Relaxed structures: Pnna SnWO4(010) on P3221 SiO2(10-10)

1 cell of SnWO4(010) on 1 of SiO2(10-10), with [001] along [1-210]; the film is strained by −2.1% and −3.2% in the plane and +1.5% along its normal. The learned potential PET-MAD placed the film on the substrate, for up to three pairs of terminations. DFT then relaxed up to 6 Å on each side of the interface, with the rest of the substrate held and the rest of the film rigid, and the same atoms of each slab alone.

The interface (62 O, 15 Si, 8 Sn and 8 W atoms), relaxed in r2SCAN+rVV10:
93
Lattice="4.874 0 0 0 5.3827 0 0 0 57.6" pbc="T T F"
O 0.984 3.945 6.962
O 2.753 0.761 7.2
Si 1.468 5.165 7.751
Si 3.839 1.584 7.969
O 0.406 1.032 8.058
O 3.558 2.802 8.913
O 1.97 4.863 9.316
Si 2.636 3.586 10.011
O 1.626 2.469 10.586
O 3.572 4.16 11.197
O 4.532 1.18 11.72
Si 1.129 1.802 11.965
Si 3.569 0 12.266
O 2.092 0.604 12.492
O 1.107 2.984 13.06
O 4.112 4.779 13.658
Si 0.173 3.588 14.227
O 4.112 2.398 14.795
O 1.107 4.193 15.393
O 2.092 1.19 15.961
Si 3.569 1.794 16.187
Si 1.132 0 16.487
O 4.529 0.604 16.713
O 3.544 2.984 17.281
O 1.675 4.779 17.879
Si 2.61 3.588 18.448
O 1.675 2.398 19.016
O 3.544 4.193 19.614
O 4.529 1.19 20.182
Si 1.132 1.794 20.408
Si 3.569 0 20.708
O 2.092 0.604 20.934
O 1.107 2.984 21.502
O 4.156 4.815 22.098
Si 0.185 3.602 22.67
O 4.064 2.504 23.29
O 1.149 4.117 23.851
O 2.148 1.102 24.214
Si 3.536 1.798 24.631
Si 1.21 5.361 24.865
O 4.601 0.627 25.05
O 3.282 2.783 25.887
O 1.796 4.886 26.304
O 0.865 2.579 26.994
Si 2.207 3.411 26.979
Sn 4.727 0.95 27.695
O 2.935 3.534 28.451
O 1.734 0.77 28.758
O 4.539 1.828 29.805
O 0.125 4.597 29.858
W 3.733 3.422 30.264
W 1.358 0.794 30.507
O 2.11 2.387 30.936
O 2.611 4.951 30.967
O 4.327 3.212 32.024
O 0.363 0.528 32.129
Sn 3.656 1.349 33.313
Sn 1.025 4.043 33.312
O 0.351 2.145 34.574
O 4.327 4.831 34.574
O 2.376 0.706 35.682
O 2.304 3.395 35.683
W 1.116 1.835 36.278
W 3.561 4.526 36.277
O 4.703 0.737 36.88
O 4.848 3.43 36.883
O 1.89 2.126 37.989
O 2.788 4.824 37.988
Sn 3.462 1.317 39.233
Sn 1.22 4.012 39.236
O 1.895 0.529 40.499
O 2.785 3.214 40.498
O 4.739 1.962 41.601
O 4.81 4.657 41.596
W 1.125 0.835 42.201
W 3.556 3.526 42.199
O 2.406 1.935 42.809
O 2.272 4.626 42.806
O 0.348 0.533 43.91
O 4.333 3.232 43.908
Sn 3.656 1.349 45.16
Sn 1.025 4.043 45.158
O 4.275 4.836 46.34
O 0.387 2.18 46.381
O 2.07 0.282 47.51
O 2.637 2.964 47.496
W 3.552 4.394 48.049
W 1.058 1.663 48.085
O 4.461 0.797 48.591
O 0.245 3.576 48.665
O 2.838 4.481 49.743
O 1.733 1.899 49.778
Sn 1.16 3.714 50.659

The strained slab of Pnna SnWO4(010) alone (32 O, 8 Sn and 8 W atoms), relaxed in r2SCAN+rVV10:
48
Lattice="4.874 0 0 0 5.3827 0 0 0 36" pbc="T T F"
Sn 3.519 1.647 6.583
O 2.933 3.457 7.442
O 1.826 0.89 7.47
O 4.44 1.815 8.558
O 0.184 4.603 8.596
W 3.619 3.701 9.133
W 1.134 0.973 9.177
O 2.038 2.411 9.725
O 2.59 5.083 9.712
O 4.313 3.194 10.823
O 0.386 0.535 10.875
Sn 3.655 1.352 12.075
Sn 1.024 4.046 12.074
O 0.35 2.149 13.337
O 4.326 4.834 13.337
O 2.375 0.709 14.444
O 2.304 3.398 14.446
W 1.116 1.838 15.041
W 3.56 4.529 15.039
O 4.702 0.741 15.643
O 4.848 3.433 15.645
O 1.889 2.129 16.751
O 2.787 4.828 16.751
Sn 3.461 1.321 17.996
Sn 1.22 4.016 17.999
O 1.894 0.532 19.262
O 2.784 3.217 19.261
O 4.738 1.966 20.363
O 4.809 4.66 20.359
W 1.124 0.838 20.964
W 3.555 3.529 20.961
O 2.405 1.939 21.572
O 2.271 4.63 21.568
O 0.347 0.537 22.673
O 4.332 3.235 22.67
Sn 3.655 1.352 23.922
Sn 1.024 4.046 23.921
O 0.386 2.183 25.143
O 4.274 4.839 25.102
O 2.069 0.285 26.273
O 2.636 2.968 26.258
W 1.057 1.666 26.847
W 3.551 4.397 26.812
O 4.461 0.8 27.353
O 0.244 3.58 27.428
O 1.732 1.903 28.54
O 2.837 4.485 28.506
Sn 1.159 3.718 29.421

The interface (62 O, 15 Si, 8 Sn and 8 W atoms), relaxed in r2SCAN+rVV10:
93
Lattice="4.874 0 0 0 5.3827 0 0 0 60.48" pbc="T T F"
O 4.473 4.505 7.516
Si 4.843 3.753 8.768
O 4.135 2.419 9.31
O 1.075 4.196 9.863
O 2.128 1.178 10.454
Si 3.595 1.794 10.699
Si 1.16 5.38 10.975
O 4.555 0.599 11.206
O 3.562 2.972 11.802
O 1.696 4.76 12.359
Si 2.619 3.579 12.962
O 1.676 2.396 13.526
O 3.544 4.193 14.127
O 4.529 1.19 14.695
Si 1.132 1.794 14.921
Si 3.569 0 15.221
O 2.092 0.604 15.447
O 1.107 2.984 16.015
O 4.112 4.779 16.613
Si 0.173 3.588 17.181
O 4.112 2.398 17.75
O 1.107 4.193 18.348
O 2.092 1.19 18.916
Si 3.569 1.794 19.142
Si 1.132 0 19.442
O 4.529 0.604 19.668
O 3.544 2.984 20.236
O 1.675 4.779 20.834
Si 2.61 3.588 21.402
O 1.675 2.398 21.971
O 3.544 4.193 22.569
O 4.529 1.19 23.137
Si 1.132 1.794 23.363
Si 3.568 5.381 23.665
O 2.091 0.605 23.891
O 1.121 2.995 24.448
O 4.094 4.761 25.055
Si 0.202 3.61 25.623
O 4.22 2.393 26.252
O 1.17 4.315 26.718
O 2.212 1.254 27.552
Si 3.7 1.906 27.718
Si 1.202 0.039 27.896
O 4.633 0.661 28.211
O 3.75 3.152 28.706
Sn 2.307 4.066 29.785
O 2.102 2.484 30.914
O 3.405 5.18 30.954
O 0.021 1.471 32.208
O 0.708 4.2 32.16
W 1.502 2.344 32.698
W 4.079 5.052 32.695
O 2.52 0.955 33.207
O 3.08 3.637 33.185
O 4.716 0.085 34.438
O 0.85 2.803 34.406
Sn 4.102 1.981 35.62
Sn 1.472 4.675 35.621
O 0.801 1.194 36.882
O 4.777 3.879 36.882
O 2.823 2.629 37.991
O 2.752 5.318 37.99
W 1.566 1.498 38.585
W 4.011 4.189 38.586
O 0.279 2.595 39.191
O 0.425 5.287 39.188
O 2.34 1.2 40.297
O 3.238 3.898 40.297
Sn 3.907 2.012 41.544
Sn 1.666 4.707 41.541
O 3.233 0.113 42.807
O 2.343 2.81 42.806
O 0.318 1.367 43.904
O 0.389 4.062 43.909
W 1.571 2.498 44.507
W 4.003 5.189 44.509
O 2.856 1.398 45.114
O 2.722 4.089 45.117
O 4.78 0.108 46.218
O 0.795 2.793 46.216
Sn 4.102 1.981 47.467
Sn 1.472 4.675 47.468
O 0.853 1.188 48.648
O 4.741 3.844 48.689
O 3.058 0.359 49.818
O 2.49 3.06 49.804
W 1.576 1.63 50.358
W 4.07 4.362 50.393
O 0.666 5.227 50.899
O 0.009 2.448 50.973
O 2.289 1.543 52.051
O 3.395 4.125 52.086
Sn 3.968 2.31 52.967
